Relaxed surfaces of Y2AuS (Cmcm)

Miller indices refer to the conventional cell with roughly a = 4.0 Å, b = 22.7 Å, c = 4.1 Å. A slab's termination, or an adsorbate's site, needn't be the most stable one. Unless it was free, the lattice is the bulk crystal's, which may come from another functional.

A (010) slab with S added as an adsorbate (4 Au, 5 S and 8 Y atoms), relaxed in r2SCAN with the first 8 atoms held:
17
Lattice="3.9226 4.1191 0 -3.9226 4.1191 0 0 0 24.0068" pbc="T T F"
S 0 1.03 6.331
S 0 5.149 6.331
Y -1.961 3.089 6.727
Y 1.961 3.089 6.727
Y 0 1.03 9.196
Y 0 5.149 9.196
Au -1.961 3.089 9.689
Au 1.961 3.089 9.689
Au -2.074 5.149 11.8
Au 2.074 5.149 11.8
Y 0 3.19 12.417
Y 0 7.108 12.417
S 0 3.35 15.047
S 0 6.948 15.047
Y -2.165 5.149 15.395
Y 2.165 5.149 15.395
S 0 1.03 17.264

A (010) slab (4 Au, 4 S and 8 Y atoms), relaxed in r2SCAN with the first 8 atoms held:
16
Lattice="3.9226 4.1191 0 -3.9226 4.1191 0 0 0 24.0068" pbc="T T F"
S 0 1.03 6.331
S 0 5.149 6.331
Y -1.961 3.089 6.727
Y 1.961 3.089 6.727
Y 0 1.03 9.196
Y 0 5.149 9.196
Au -1.961 3.089 9.689
Au 1.961 3.089 9.689
Au -1.964 5.149 11.823
Au 1.964 5.149 11.823
Y 0 3.092 12.316
Y 0 7.206 12.316
Y -1.961 5.149 14.783
Y 1.961 5.149 14.783
S 0 3.091 15.174
S 0 7.207 15.174
